Relaxed surfaces of CuGa11Ti4 (I4/mmm)

Miller indices refer to the conventional cell with roughly a = 7.9 Å, c = 7.8 Å. A slab's termination, or an adsorbate's site, needn't be the most stable one. Unless it was free, the lattice is the bulk crystal's, which may come from another functional.

A (111) slab (5 Cu, 55 Ga and 20 Ti atoms), relaxed in r2SCAN:
80
Lattice="11.0449 0 0 5.4583 9.6019 0 0 0 23.8825" pbc="T T F"
Ga 8.323 4.842 7.149
Ga 2.732 0.018 7.161
Ga 5.611 0.044 7.162
Ga 8.46 0.081 7.163
Ga 1.365 2.366 7.161
Ga 2.811 4.856 7.162
Ga 11.096 4.855 7.177
Ga 9.705 7.247 7.177
Ga 4.251 7.315 7.163
Ga 6.914 2.437 7.264
Ga 5.535 4.807 7.264
Cu 0.093 0.054 7.445
Ti 4.172 2.427 7.503
Ti 9.684 2.523 7.599
Ti 6.979 7.172 7.599
Ti 12.456 7.247 7.584
Ga 9.77 0.83 9.593
Ga 4.277 0.865 9.602
Cu 5.572 3.242 9.645
Ga 2.866 3.291 9.602
Ga 8.206 3.255 9.645
Ga 11.154 3.273 9.642
Ga 6.885 5.525 9.645
Ga 5.55 8.084 9.593
Ga 8.357 8.079 9.642
Ga 13.877 8.074 9.611
Ti 9.66 5.62 9.701
Ga 12.429 5.641 9.704
Ga 11.046 8.017 9.704
Ti 7.02 0.792 9.785
Ti 1.485 0.864 9.796
Ti 4.157 5.711 9.785
Ga 2.857 1.663 11.941
Ga 5.626 1.698 11.882
Ga 8.38 1.663 11.941
Ti 12.538 4.008 11.941
Ga 4.257 4.052 11.882
Ga 9.793 4.131 11.921
Ga 5.587 6.463 11.941
Ga 8.431 6.472 11.921
Cu 11.109 6.463 11.941
Ti 15.209 8.849 11.879
Ti 9.68 8.919 11.941
Ga 11.134 1.627 12.001
Ti 7.009 4.078 12.003
Ga 13.787 6.455 11.962
Ga 12.425 8.796 11.962
Ga 6.916 8.875 12.001
Ti 4.23 2.461 14.087
Ti 9.74 2.534 14.098
Ti 7.016 7.216 14.098
Cu 0.143 0.083 14.237
Ga 5.606 0.052 14.24
Ga 8.554 0.07 14.237
Ga 2.816 4.848 14.24
Ga 11.172 4.91 14.178
Ga 9.79 7.286 14.178
Ti 12.558 7.307 14.182
Ga 4.288 7.402 14.237
Ga 2.849 0.034 14.281
Ga 1.438 2.46 14.281
Ga 6.989 2.495 14.289
Ga 5.623 4.843 14.289
Ga 8.341 4.853 14.271
Ti 7.076 0.802 16.284
Ti 9.762 5.68 16.299
Ti 4.194 5.755 16.284
Ti 1.543 0.898 16.38
Cu 5.622 3.271 16.438
Ga 9.846 0.889 16.618
Ga 5.638 8.12 16.618
Ga 4.35 0.959 16.722
Ga 8.3 3.245 16.719
Ga 2.983 3.307 16.722
Ga 11.149 3.281 16.72
Ga 6.922 5.612 16.719
Ga 12.514 5.68 16.705
Ga 8.362 8.071 16.72
Ga 11.122 8.071 16.705
Ga 13.895 8.085 16.733

A (211) slab (4 Cu, 44 Ga and 16 Ti atoms), relaxed in r2SCAN with the first 24 atoms held:
64
Lattice="6.7767 0 0 -0.1046 11.0444 0 0 0 26.7839" pbc="T T F"
Ti 0 4.151 11.297
Ga 6.73 1.372 11.359
Ga -0.045 6.895 11.436
Ti 0.012 9.673 11.387
Ga 2.376 0.077 12.112
Ga 2.276 2.815 12.165
Ga 2.177 5.553 12.217
Ga 2.224 8.337 12.165
Ti 4.436 7.001 12.942
Ga 4.493 9.78 12.893
Ti 4.553 1.479 13.033
Ga 4.6 4.258 12.97
Ga 0.052 0.065 13.765
Ga 0.045 2.916 13.751
Cu 0 5.587 13.765
Ga -0.045 8.258 13.779
Ti 2.224 9.694 14.497
Ga 2.284 1.394 14.637
Ti 2.341 4.173 14.588
Ga 2.177 6.916 14.56
Ga 4.6 5.621 15.313
Ga 4.506 0.052 15.417
Ga 4.553 2.837 15.365
Ga 4.5 8.359 15.365
Ga 2.466 0.191 7.204
Ga 2.502 2.852 7.166
Ga 2.385 8.386 7.406
Cu 2.47 5.52 7.598
Ga 4.571 6.896 7.84
Ga 4.651 1.397 8.055
Ti 4.488 9.715 8.276
Ti 4.563 4.14 8.37
Ga 0.098 2.796 8.674
Ga 0.057 5.549 8.688
Ga -0.01 8.329 8.658
Ga 0.05 0.034 8.832
Ga 2.232 4.185 9.715
Ga 2.246 9.797 9.738
Ti 2.202 1.47 9.848
Ti 2.166 6.984 9.834
Ga 4.569 2.665 10.549
Ga 4.522 5.618 10.531
Ga 4.533 8.375 10.516
Cu 4.561 0.048 10.564
Ti -0.007 1.483 16.089
Ga 0.041 4.264 16.14
Ti 0.013 7.02 16.183
Ga 0.048 9.8 16.246
Cu 2.299 0.092 16.966
Ga 2.249 2.799 16.969
Ga 2.266 5.565 16.958
Ga 2.224 8.493 16.963
Ti 4.559 4.209 17.668
Ti 4.551 9.706 17.715
Ga 4.615 1.404 17.985
Ga 4.627 6.97 18.024
Ga 0.06 0.071 18.723
Ga 6.742 2.858 18.753
Ga -0.035 5.562 18.786
Ga -0.051 8.397 18.824
Ti 2.208 7.007 19.08
Ti 2.266 1.488 19.157
Ga 2.243 9.813 19.383
Ga 2.247 4.223 19.474

A (112) slab (4 Cu, 44 Ga and 16 Ti atoms), relaxed in r2SCAN with the first 20 atoms held:
64
Lattice="6.7767 0 0 0 11.1089 0 0 0 27.2968" pbc="T T F"
Ga 6.627 4.199 11.954
Ga 6.627 6.91 11.954
Ga 6.719 1.355 12.085
Ga 6.719 9.754 12.085
Cu 2.119 0 12.834
Ti 2.119 2.856 12.834
Ga 2.119 5.554 12.834
Ti 2.119 8.253 12.834
Ga 4.296 1.355 13.583
Ga 4.296 9.754 13.583
Ga 4.388 4.199 13.714
Ga 4.388 6.91 13.714
Ga 6.62 2.777 14.425
Ti 6.684 5.554 14.38
Ga 6.62 8.332 14.425
Ti 6.555 0 14.47
Ga 2.075 1.355 15.136
Ga 2.075 9.754 15.136
Ga 2.167 4.199 15.267
Ga 2.167 6.91 15.267
Ga 0.115 4.271 7.505
Ga 0.115 6.838 7.505
Ga 2.206 2.707 7.862
Ga 2.206 8.402 7.862
Ti 2.301 5.554 8.215
Ti 2.199 0 8.314
Ga 4.524 4.152 8.553
Ga 4.524 6.957 8.553
Ga 4.454 1.381 8.688
Ga 4.454 9.728 8.688
Ga 6.602 0 9.432
Ti 6.643 2.693 9.701
Ti 6.643 8.415 9.701
Cu 6.694 5.554 9.779
Ga 2.12 4.141 10.39
Ga 2.12 6.968 10.39
Ga 2.168 1.373 10.522
Ga 2.168 9.736 10.522
Ga 4.392 2.788 11.182
Ga 4.392 8.321 11.182
Ti 4.456 0 11.28
Ti 4.329 5.554 11.271
Ti 4.336 2.698 15.969
Cu 4.313 5.554 16.015
Ti 4.336 8.411 15.969
Ga 4.384 0 16.141
Ga 6.45 4.244 16.768
Ga 6.45 6.865 16.768
Ga 6.592 1.384 16.873
Ga 6.592 9.725 16.873
Ti 2.122 0 17.459
Ti 1.959 5.554 17.577
Ga 2.156 2.829 17.793
Ga 2.156 8.28 17.793
Ga 4.253 4.233 18.524
Ga 4.253 6.876 18.524
Ga 4.295 1.4 18.765
Ga 4.295 9.709 18.765
Ti 6.543 2.891 18.994
Ti 6.543 8.218 18.994
Cu 6.394 0 19.078
Ga 6.491 5.554 19.339
Ga 1.623 1.295 19.944
Ga 1.623 9.813 19.944
